Relaxed surfaces of WTiPd6 (P63/mmc)

Miller indices refer to the conventional cell with roughly a = 5.5 Å, c = 9.1 Å. A slab's termination, or an adsorbate's site, needn't be the most stable one. Unless it was free, the lattice is the bulk crystal's, which may come from another functional.

A (0001) slab (24 Pd, 4 Ti and 4 W atoms, net moment 0.8 μB), relaxed in r2SCAN with the first 16 atoms held:
32
Lattice="5.4853 0 0 -2.7426 4.7504 0 0 0 30.6644" pbc="T T F"
Pd 1.348 0.778 11.92
Pd 4.138 0.778 11.92
Ti 0 3.167 11.92
Pd 2.743 3.194 11.92
W 0 0 14.195
Pd 2.743 0 14.195
Pd -1.371 2.375 14.195
Pd 1.371 2.375 14.195
Pd 0 1.556 16.47
Ti 2.743 1.583 16.47
Pd -1.395 3.972 16.47
Pd 1.395 3.972 16.47
W 0 0 18.745
Pd 2.743 0 18.745
Pd -1.371 2.375 18.745
Pd 1.371 2.375 18.745
Pd 0 1.558 7.401
Pd -1.393 3.971 7.401
Pd 1.393 3.971 7.401
Ti 2.743 1.583 7.488
W 0 0 9.55
Pd -1.368 2.377 9.663
Pd 1.368 2.377 9.663
Pd 0 4.746 9.663
Pd 1.349 0.779 20.999
Pd 4.136 0.779 20.999
Pd 2.743 3.193 20.999
Ti 0 3.167 21.304
W 0 0 23.129
Pd -1.358 2.383 23.363
Pd 1.358 2.383 23.363
Pd 0 4.735 23.363

A (10-10) slab (36 Pd, 6 Ti and 6 W atoms, net moment 0.8 μB), relaxed in r2SCAN with the first 16 atoms held:
48
Lattice="5.4853 0 0 0 9.0997 0 0 0 28.213" pbc="T T F"
Pd 1.348 2.275 12.12
Pd 4.138 2.275 12.12
W 0 0 12.898
Pd 2.743 0 12.898
W 0 4.55 12.898
Pd 2.743 4.55 12.898
Pd 1.348 6.825 13.677
Pd 4.138 6.825 13.677
Pd 0 2.275 14.455
Ti 2.743 2.275 14.482
Pd 1.371 0 15.274
Pd 4.114 0 15.274
Pd 1.371 4.55 15.274
Pd 4.114 4.55 15.274
Ti 0 6.825 16.065
Pd 2.743 6.825 16.093
Pd 1.405 2.275 7.348
Pd 4.08 2.275 7.348
Pd 0 0.03 8.135
Pd 0 4.52 8.135
W 2.743 0.072 8.322
W 2.743 4.478 8.322
Pd 1.423 6.825 8.781
Pd 4.062 6.825 8.781
Ti 0 2.275 9.457
Pd 2.743 2.275 9.746
Pd 1.358 4.563 10.538
Pd 4.127 4.563 10.538
Pd 1.358 9.087 10.538
Pd 4.127 9.087 10.538
Ti 2.743 6.825 11.042
Pd 0 6.825 11.318
Pd 1.397 2.275 16.896
Pd 4.088 2.275 16.896
Pd 0 4.558 17.613
Pd 0 9.092 17.613
W 2.743 0.026 17.784
W 2.743 4.524 17.784
Pd 1.391 6.825 18.406
Pd 4.094 6.825 18.406
Ti 0 2.275 19.269
Pd 2.743 2.275 19.294
Pd 1.384 0.022 20.022
Pd 4.101 0.022 20.022
Pd 1.384 4.528 20.022
Pd 4.101 4.528 20.022
Ti 2.743 6.825 20.613
Pd 0 6.825 20.733

A (10-11) slab (36 Pd, 6 Ti and 6 W atoms, net moment 0.2 μB), relaxed in r2SCAN with the first 16 atoms held:
48
Lattice="5.4853 0 0 2.7426 10.265 0 0 0 25.9817" pbc="T T F"
Ti 2.743 2.386 11.581
Pd 5.485 2.373 11.605
Pd 1.371 4.769 11.932
Pd 4.114 4.769 11.932
W 2.743 9.902 11.932
Pd 5.485 9.902 11.932
Pd 2.743 7.165 12.259
Ti 5.485 7.152 12.283
Pd 1.348 1.293 13.675
Pd 4.138 1.293 13.675
Pd 2.743 3.67 14.038
W 5.485 3.67 14.038
Pd 4.114 8.802 14.038
Pd 6.857 8.802 14.038
Pd 4.138 6.047 14.401
Pd 6.833 6.047 14.401
Pd 2.743 4.579 7.36
Ti 5.485 4.612 7.45
Pd 4.099 7.003 7.688
Pd 6.871 7.003 7.688
Pd 5.485 1.817 7.761
W 2.743 1.853 7.838
Ti 2.743 9.337 8.049
Pd 5.485 9.468 8.032
Pd 1.396 3.507 9.466
Pd 4.089 3.507 9.466
W 2.743 5.935 9.664
Pd 1.37 0.73 9.851
Pd 4.116 0.73 9.851
Pd 5.485 5.894 9.85
Pd 4.087 8.268 10.17
Pd 6.883 8.268 10.17
Pd 2.743 0.14 15.782
Ti 5.485 0.118 16.015
Pd 1.357 2.536 16.102
Pd 4.128 2.536 16.102
Pd 2.743 7.741 16.136
W 5.485 7.632 16.267
Pd 5.485 4.913 16.453
Ti 2.743 4.956 16.772
Pd 4.135 9.353 17.944
Pd 6.835 9.353 17.944
W 2.743 1.468 18.024
Pd 5.485 1.407 18.24
Pd 4.117 6.536 18.207
Pd 6.854 6.536 18.207
Pd 1.399 3.724 18.575
Pd 4.087 3.724 18.575

A (20-21) slab (60 Pd, 10 Ti and 10 W atoms, net moment 0.4 μB), relaxed in r2SCAN with the first 28 atoms held:
80
Lattice="5.4853 0 0 2.7426 18.8091 0 0 0 26.2309" pbc="T T F"
Pd 1.395 5.207 10.996
Pd 4.09 5.207 10.996
Pd 2.743 14.601 11.035
Ti 5.485 14.608 11.009
Pd 1.371 2.603 11.966
Pd 4.114 2.603 11.966
W 2.743 12.007 11.966
Pd 5.485 12.007 11.966
Pd 1.348 -0.002 12.937
Pd 4.138 -0.002 12.937
Pd 2.743 9.413 12.898
Ti 5.485 9.406 12.924
Pd 1.371 7.005 13.115
Pd 4.114 7.005 13.115
W 2.743 16.41 13.115
Pd 5.485 16.41 13.115
Ti 2.743 4.604 13.307
Pd 5.485 4.597 13.333
Pd 4.09 14.012 13.294
Pd 6.88 14.012 13.294
Pd 2.743 2.003 14.265
W 5.485 2.003 14.265
Pd 4.114 11.407 14.265
Pd 6.857 11.407 14.265
Pd 1.348 8.803 15.235
Pd 4.138 8.803 15.235
Pd 2.743 18.218 15.196
Ti 5.485 18.211 15.222
Pd 1.367 3.879 7.461
Pd 4.118 3.879 7.461
Pd 1.393 1.16 8.298
Pd 4.093 1.16 8.298
Pd 5.485 10.599 8.42
Pd 1.388 8.203 8.514
Pd 4.097 8.203 8.514
Pd 2.743 17.624 8.529
Ti 2.743 10.621 8.582
Ti 5.485 5.733 8.697
Pd 2.743 5.85 8.69
W 5.485 17.625 8.748
Pd 4.155 15.294 8.775
Pd 6.815 15.294 8.775
W 2.743 3.237 9.563
Pd 5.485 3.145 9.71
Pd 4.096 12.632 9.656
Pd 6.875 12.632 9.656
Ti 5.485 0.595 10.394
Pd 2.743 0.631 10.63
W 2.743 7.61 10.674
Pd 4.093 9.995 10.667
Pd 6.877 9.995 10.667
Pd 5.485 7.601 10.852
Pd 4.1 17.023 10.866
Pd 6.87 17.023 10.866
Pd 2.743 6.395 15.393
Pd 4.109 15.828 15.389
Pd 6.862 15.828 15.389
Pd 1.347 4.02 15.596
Pd 4.139 4.02 15.596
W 5.485 6.412 15.574
Pd 5.485 13.409 15.583
Ti 2.743 13.396 15.83
Pd 1.365 1.414 16.489
Pd 4.121 1.414 16.489
Pd 2.743 10.717 16.63
W 5.485 10.815 16.574
Ti 2.743 8.153 17.418
Pd 5.485 8.255 17.529
W 5.485 15.177 17.514
Pd 4.16 17.591 17.588
Pd 6.811 17.591 17.588
Pd 1.354 5.818 17.738
Pd 4.131 5.818 17.738
Pd 2.743 15.207 17.705
Pd 2.743 3.325 17.92
Ti 5.485 3.375 17.928
Pd 4.136 12.794 17.868
Pd 6.834 12.794 17.868
W 2.743 0.813 18.62
Pd 5.485 0.925 18.787
